Relaxed surfaces of TlKGa2Te3 (P2/m)

Miller indices refer to the conventional cell with roughly a = 8.6 Å, b = 13.1 Å, c = 8.6 Å, beta = 105.0°. A slab's termination, or an adsorbate's site, needn't be the most stable one. Unless it was free, the lattice is the bulk crystal's, which may come from another functional.

A (10-1) slab (16 Ga, 8 K, 24 Te and 8 Tl atoms), relaxed in r2SCAN+rVV10 with the first 28 atoms held:
56
Lattice="10.5138 0 0 0 13.1008 0 0 0 27.1561" pbc="T T F"
Ga 1.635 4.278 11.104
Ga 1.635 8.823 11.104
Te 10.305 2.372 11.625
Te 10.305 10.729 11.625
K 2.604 0 11.835
Tl 7.861 0 11.835
Tl 7.861 4.698 11.835
Te 0.362 6.55 11.761
Tl 7.861 8.403 11.835
Te 4.847 6.55 11.91
Te 5.417 2.372 12.046
Te 5.417 10.729 12.046
Ga 3.574 4.278 12.567
Ga 3.574 8.823 12.567
Ga 6.215 2.143 14.589
Ga 6.215 10.958 14.589
Te 7.714 0 15.125
Te 2.728 4.222 15.128
Te 2.728 8.879 15.128
K 10.466 2.154 15.24
Tl 5.209 6.55 15.24
K 10.466 6.55 15.24
K 10.466 10.947 15.24
Te 2.704 0 15.355
Te 7.69 4.222 15.352
Te 7.69 8.879 15.352
Ga 4.203 2.143 15.891
Ga 4.203 10.958 15.891
Te 2.609 0 8.034
Te 7.998 0 8.438
Ga 1.071 2.088 8.35
Tl 10.307 6.55 8.383
Ga 1.071 11.013 8.35
Te 7.915 4.29 8.501
K 5.267 6.55 8.496
Te 7.915 8.811 8.501
K 5.296 2.164 8.584
Te 2.498 4.238 8.568
Te 2.498 8.863 8.568
K 5.296 10.937 8.584
Ga 9.291 2.214 9.079
Ga 9.291 10.887 9.079
Ga 6.688 4.339 17.898
Ga 6.688 8.761 17.898
Te 5.037 2.324 18.413
Te 5.037 10.777 18.413
Tl 2.551 4.506 18.532
Tl 2.551 8.595 18.532
Te 5.445 6.55 18.614
Tl 2.399 0 18.667
K 7.835 0 18.688
Ga 8.98 4.281 18.65
Ga 8.98 8.82 18.65
Te 0.06 2.306 18.764
Te 10.285 6.55 18.805
Te 0.06 10.795 18.764

A (131) slab (32 Ga, 16 K, 48 Te and 16 Tl atoms), relaxed in r2SCAN+rVV10 with the first 56 atoms held:
112
Lattice="13.618 0 0 6.6977 20.5021 0 0 0 27.02" pbc="T T F"
Ga 17.655 13.593 11.139
Ga 6.114 3.444 11.222
Ga 12.886 10.226 11.159
Ga 4.111 0.038 11.276
Te 3.576 2.671 11.567
Te 6.603 12.919 11.625
Te 10.025 16.613 11.584
Tl 16.893 19.522 11.576
Te 9.967 2.385 11.804
Tl 3.349 6.065 11.83
K 10.158 6.065 11.83
Te 13.677 6.161 11.751
K 6.735 9.463 11.807
Te 13.639 12.694 11.812
Tl 6.698 16.316 11.83
K 13.507 16.316 11.83
Te 13.375 19.939 11.848
K 13.581 2.667 11.853
Te 6.639 5.97 11.91
Te 10.348 9.746 11.857
Te 6.792 19.713 12.036
Te 3.121 9.46 12.094
Tl 10.121 13.111 12.085
Te 16.989 16.02 12.077
Ga 14.202 8.686 12.439
Ga 16.205 12.093 12.385
Ga 7.43 1.904 12.501
Ga 9.359 19.04 12.522
Ga 6.114 6.183 14.519
Ga 10.883 9.549 14.498
Ga 17.655 16.497 14.635
Ga 19.658 19.903 14.581
Te 16.871 12.569 14.943
Tl 10.121 15.478 14.935
Te 17.12 19.129 14.926
Te 13.449 8.876 14.984
Te 6.905 2.117 15.11
K 3.386 2.022 15.19
Tl 10.195 2.022 15.19
K 13.581 5.42 15.166
Te 3.576 5.702 15.216
Te 6.867 8.65 15.171
K 6.735 12.273 15.19
Tl 13.544 12.273 15.19
Te 6.603 15.896 15.208
Te 9.893 18.843 15.163
K 13.507 19.126 15.213
Te 13.485 1.926 15.269
Tl 3.349 9.067 15.444
Te 10.217 11.977 15.436
Te 13.639 15.67 15.395
Te 9.967 5.416 15.453
Ga 9.433 8.049 15.744
Ga 7.43 4.643 15.798
Ga 16.205 14.997 15.881
Ga 7.356 18.363 15.861
Te 6.64 16.502 8.233
Te 16.837 20.439 8.209
Tl 3.562 2.958 8.301
Te 10.39 6.476 8.269
K 13.268 13.389 8.326
Ga 5.795 14.077 8.311
Tl 13.57 20.099 8.341
Te 13.567 3.362 8.449
K 6.771 6.524 8.384
Te 6.67 9.935 8.362
Ga 11.027 3.928 8.501
Ga 12.821 7.36 8.544
Tl 9.857 9.855 8.483
Te 13.298 9.91 8.537
Te 13.317 16.773 8.454
K 6.656 20.16 8.497
Te 3.323 6.212 8.563
K 3.221 9.852 8.601
Te 16.883 13.631 8.562
Ga 9.151 15.805 8.574
Te 6.946 3.117 8.703
Te 9.719 13.225 8.692
Tl 16.564 17.106 8.839
Te 10.164 19.904 8.771
Ga 14.494 5.745 9.093
Ga 7.249 12.324 9.061
Ga 10.892 17.408 9.056
Ga 9.419 2.214 9.185
Ga 4.125 5.873 17.835
Ga 12.668 2.342 17.927
Ga 9.349 11.182 17.964
Ga 12.992 16.265 17.959
Te 10.077 8.686 18.249
Tl 17.296 11.483 18.181
Te 6.598 4.97 18.317
Te 10.523 15.364 18.328
Ga 11.09 12.785 18.446
K 17.021 18.737 18.419
Ga 0.723 0.727 18.476
Te 10.221 1.875 18.457
Ga 2.516 4.159 18.519
K 13.585 8.429 18.523
Te 16.976 14.958 18.458
Te 6.943 18.679 18.483
Tl 10.384 18.734 18.537
K 6.773 1.563 18.636
Te 13.595 4.725 18.571
Te 6.925 11.816 18.566
Tl 9.982 5.129 18.719
Tl 6.671 8.491 18.679
Ga 14.447 14.512 18.709
K 6.973 15.2 18.694
Te 13.571 18.654 18.657
Te 3.154 1.611 18.751
Te 3.405 8.15 18.811
Te 13.601 12.087 18.787

A (10-1) slab (16 Ga, 8 K, 24 Te and 8 Tl atoms), relaxed in r2SCAN+rVV10 with the first 14 atoms held:
56
Lattice="10.5138 0 0 0 13.1008 0 0 0 29.103" pbc="T T F"
Ga 6.843 4.278 13.857
Ga 6.843 8.823 13.857
Te 5 2.372 14.379
Te 5 10.729 14.379
Te 5.57 6.55 14.514
Tl 2.556 0 14.589
K 7.813 0 14.589
Tl 2.556 4.698 14.589
Tl 2.556 8.403 14.589
Te 10.056 6.55 14.664
Te 0.112 2.372 14.799
Te 0.112 10.729 14.799
Ga 8.783 4.278 15.321
Ga 8.783 8.823 15.321
Te 4.903 6.55 7.721
K 3.238 0 7.813
Tl 8.016 0 7.782
Te 5.781 2.263 7.917
Te 5.781 10.838 7.917
Tl 7.532 4.844 8.038
Tl 7.532 8.257 8.038
Ga 3.342 4.143 8.132
Ga 3.342 8.958 8.132
Ga 6.264 2.134 10.514
Ga 6.264 10.967 10.514
Te 7.823 0 11.047
Te 2.711 4.208 11.06
Tl 5.075 6.55 11.085
Te 2.711 8.893 11.06
Te 2.748 0 11.241
K 0.011 6.55 11.202
Te 7.714 4.245 11.299
Te 7.714 8.856 11.299
K 0 2.165 11.361
K 0 10.935 11.361
Ga 4.223 2.18 11.8
Ga 4.223 10.921 11.8
Ga 0.912 2.1 17.343
Ga 0.912 11.001 17.343
Te 7.959 4.186 17.823
Te 7.959 8.915 17.823
Te 2.446 0 17.866
Te 2.547 4.181 17.906
Te 2.547 8.92 17.906
K 5.279 2.035 17.966
K 5.279 11.066 17.966
K 5.252 6.55 18.172
Tl 10.157 6.55 18.166
Te 8.047 0 18.76
Ga 9.527 2.234 18.822
Ga 9.527 10.867 18.822
Ga 1.481 4.665 20.194
Ga 1.481 8.436 20.194
Te 10.164 3.274 21.169
Te 10.164 9.827 21.169
Te 2.69 6.55 21.463

A (021) slab (32 Ga, 16 K, 48 Te and 16 Tl atoms), relaxed in r2SCAN+rVV10 with the first 36 atoms held:
112
Lattice="17.1455 0 0 4.2036 21.2263 0 0 0 25.8678" pbc="T T F"
Ga 3.272 12.272 11.347
Ga 11.845 12.272 11.347
Te 11.346 19.606 11.663
Te 19.919 19.606 11.663
Tl 7.48 6.185 11.814
Tl 16.053 6.185 11.814
Te 9.252 9.247 11.862
Te 17.825 9.247 11.862
Ga 8.667 2.262 11.985
Ga 17.24 2.262 11.985
K 9.582 16.612 12.051
K 18.155 16.612 12.051
Te 7.985 13.547 12.276
Te 16.557 13.547 12.276
Te 6.163 3.121 12.368
Te 14.735 3.121 12.368
K 4.286 0 12.934
K 12.859 0 12.934
Tl 6.388 10.613 12.934
Tl 14.961 10.613 12.934
Te 6.614 18.105 13.5
Te 15.187 18.105 13.5
Te 4.792 7.679 13.592
Te 13.364 7.679 13.592
K 3.194 4.614 13.816
K 11.767 4.614 13.816
Ga 4.11 18.964 13.883
Ga 12.682 18.964 13.883
Te 3.524 11.979 14.005
Te 12.097 11.979 14.005
Tl 5.296 15.042 14.053
Tl 13.869 15.042 14.053
Te 1.43 1.62 14.205
Te 10.003 1.62 14.205
Ga 9.504 8.954 14.521
Ga 18.077 8.954 14.521
Tl 17.153 3.992 7.731
K 19.187 14.212 8.19
Te 7.015 1.254 8.414
Te 17.439 11.27 8.391
Te 8.897 11.397 8.368
Te 15.592 1.214 8.458
K 9.487 19.447 8.606
Te 14.463 5.389 8.723
K 17.943 19.471 8.674
Te 5.856 5.565 8.851
Te 16.517 16.304 8.942
Te 7.888 16.371 8.968
Tl 7.305 8.575 9.179
Ga 6.652 12.304 9.216
Ga 15.178 12.261 9.222
Tl 15.838 8.507 9.266
Ga 14.11 3.028 9.728
Ga 5.693 3.153 9.66
Te 15.136 21.15 9.746
Te 6.61 21.182 9.693
Te 4.717 10.647 9.78
Ga 3.345 2.399 9.899
Ga 11.769 2.363 9.928
Te 13.333 10.549 9.866
Ga 6.604 14.518 10.142
Ga 15.132 14.487 10.139
K 11.865 7.264 10.308
K 3.312 7.35 10.325
Tl 5.546 17.974 10.304
Tl 14 17.915 10.39
Ga 8.387 0.438 10.472
Ga 17.045 0.398 10.513
Te 1.531 4.161 10.762
Te 10.103 4.155 10.763
Te 12.605 14.822 10.8
Ga 9.522 11.767 10.926
Te 4.049 14.859 10.928
Ga 18.082 11.761 10.973
Te 17.3 6.367 14.939
Ga 3.267 9.465 14.895
Ga 11.827 9.459 14.942
Te 8.744 6.405 15.068
Te 11.246 17.071 15.105
Te 19.818 17.066 15.106
Ga 4.304 20.829 15.355
Ga 12.962 20.788 15.396
Tl 7.349 3.311 15.478
K 18.037 13.876 15.543
Tl 15.803 3.252 15.563
K 9.484 13.962 15.56
Ga 6.217 6.739 15.729
Ga 14.745 6.708 15.726
Ga 9.58 18.864 15.94
Te 8.016 10.677 16.002
Ga 18.005 18.827 15.968
Te 6.213 0.077 16.122
Te 16.632 10.58 16.088
Ga 7.239 18.198 16.14
Te 14.739 0.044 16.174
Ga 15.656 18.073 16.208
Ga 6.171 8.966 16.646
Tl 5.511 12.719 16.602
Ga 14.697 8.922 16.652
Tl 14.044 12.651 16.689
Te 4.832 4.922 16.925
Te 13.461 4.855 16.9
Te 15.493 15.661 17.016
Te 6.886 15.837 17.145
K 3.407 1.755 17.194
K 11.863 1.779 17.262
Te 5.757 20.012 17.41
Te 12.452 9.829 17.499
Te 3.91 9.957 17.477
Te 14.335 19.972 17.454
K 2.162 7.015 17.678
Tl 4.196 17.234 18.137

A (11-1) slab (16 Ga, 8 K, 24 Te and 8 Tl atoms), relaxed in r2SCAN+rVV10 with the first 20 atoms held:
56
Lattice="10.5138 0 0 -5.2088 14.7646 0 0 0 27.6432" pbc="T T F"
Tl 2.652 9.026 11.655
K 5.257 1.911 11.794
Ga 9.508 1.601 12.367
Ga -1.635 9.061 12.498
Te 5.097 11.187 12.541
Te 8.033 3.798 12.648
Te 2.481 3.694 12.847
Te 0.208 10.993 12.914
Tl 0 5.812 13.822
K 5.257 5.812 13.822
K -2.604 13.195 13.822
Tl 2.652 13.195 13.822
Te -0.208 0.632 14.729
Te -2.481 7.93 14.796
Te 2.481 7.827 14.995
Te 5.417 0.438 15.102
Ga 1.635 2.564 15.145
Ga 1.006 10.023 15.277
K 5.257 9.714 15.849
Tl 7.861 2.599 15.988
Tl 5.154 8.993 7.814
K 7.9 2.087 8.096
Te 4.959 3.736 8.759
Te 2.81 10.841 8.86
Te -2.859 10.859 8.925
Te 0.283 3.639 9.075
Ga 6.707 5.314 9.658
K 0.04 12.563 9.798
Ga -4.122 12.973 9.779
Tl 2.627 5.677 10.064
Ga 4.111 12.487 10.319
Te 2.622 0.17 10.398
Ga -1.509 5.077 10.407
Te 5.586 7.458 10.725
Te -0.379 7.413 10.829
Te 2.753 14.706 10.863
Ga 1.009 2.187 11.17
Ga 6.934 9.724 11.235
Ga 3.592 1.95 16.446
Ga -0.973 9.373 16.462
Te 0.377 4.286 16.783
Te 2.507 11.65 16.764
Te 5.022 4.132 17.02
Ga 1.593 6.592 17.235
Te -2.535 11.455 17.208
Ga 1.289 13.933 17.305
Tl 7.855 6.062 17.607
K 5.199 13.578 17.76
Ga -1.007 13.485 17.908
Ga 3.868 6.234 17.98
Te -0.158 8.039 18.61
Te 2.735 0.716 18.66
Te 7.808 0.789 18.761
Te 5.5 7.976 18.871
K -0.009 2.579 19.69
Tl -2.626 9.643 19.968

A (111) slab (24 Ga, 12 K, 36 Te and 12 Tl atoms), relaxed in r2SCAN+rVV10 with the first 36 atoms held:
84
Lattice="13.618 0 0 6.7719 14.1161 0 0 0 30.196" pbc="T T F"
Te 3.327 6.223 12.301
Te 6.905 13.184 12.543
K 6.809 6.079 12.659
Tl 13.618 6.079 12.659
Tl 10.195 13.137 12.659
K 17.004 13.137 12.659
Te 13.485 13.091 12.774
Te 10.291 5.936 13.016
Ga 10.957 3.355 13.347
Ga 12.96 10.543 13.371
Te 10.423 10.026 14.042
Te 13.523 2.994 14.095
K 6.809 10.16 14.296
Te 6.941 2.884 14.367
Tl 3.423 3.381 14.408
Te 16.814 9.888 14.387
Ga 6.188 0.404 14.967
Ga 10.957 7.572 15.039
Ga 9.507 2.629 15.157
Ga 14.276 9.797 15.229
Te 3.651 0.313 15.809
Tl 3.423 6.82 15.788
Te 13.523 7.316 15.829
K 0.037 0.041 15.9
Te 6.941 7.207 16.101
Te 10.042 0.175 16.154
Ga 9.507 6.846 16.849
Ga 14.276 13.774 16.825
Te 10.173 4.265 17.18
Te 13.751 11.226 17.422
Tl 6.846 4.122 17.537
K 13.655 4.122 17.537
K 10.232 11.18 17.537
Tl 17.041 11.18 17.537
Te 6.713 11.133 17.653
Te 3.519 3.978 17.895
Te 12.676 1 7.778
Te 3.818 7.905 8.046
Tl 9.606 0.806 8.239
K 2.448 0.99 8.229
Ga 19.387 12.825 9.05
Ga 4.537 5.719 9.193
Te 13.809 4.796 9.332
K 13.46 11.806 9.343
Te 17.006 11.883 9.278
Te 6.923 4.851 9.366
Te 10.004 11.954 9.585
Tl 10.092 5.603 9.724
Ga 12.918 2.466 10.08
Ga 17.796 9.365 10.144
Ga 2.667 4.549 10.205
Ga 7.525 11.719 10.313
Te 10.366 2.449 10.919
Tl 10.227 8.939 10.925
Te 6.766 9.3 10.892
K 6.722 1.993 11.078
Te 3.171 2.14 11.348
Te 13.725 9.118 11.274
Ga 14.228 1.6 11.926
Ga 16.307 8.81 11.987
Ga 4.149 1.4 18.211
Ga 6.247 8.596 18.275
Te 17.304 8.127 18.883
Te 6.734 1.018 18.989
Te 13.787 0.833 19.211
Te 10.094 7.854 19.22
K 13.713 8.127 19.179
Tl 10.301 1.307 19.265
Ga 6.087 12.523 19.928
Ga 2.732 0.606 20.014
Ga 4.259 5.807 19.968
Ga 7.586 7.964 20.181
Tl 10.174 4.822 20.347
Te 17.191 12.557 20.516
Te 6.748 5.473 20.718
K 13.768 12.166 20.729
Ga 2.432 4.494 20.815
Te 13.561 5.143 20.821
Te 10.166 12.358 20.972
Ga 7.785 11.379 21.233
Tl 13.094 2.235 22.045
Te 2.807 2.251 22.118
K 6.196 2.488 22.1
Te 7.638 9.168 22.475
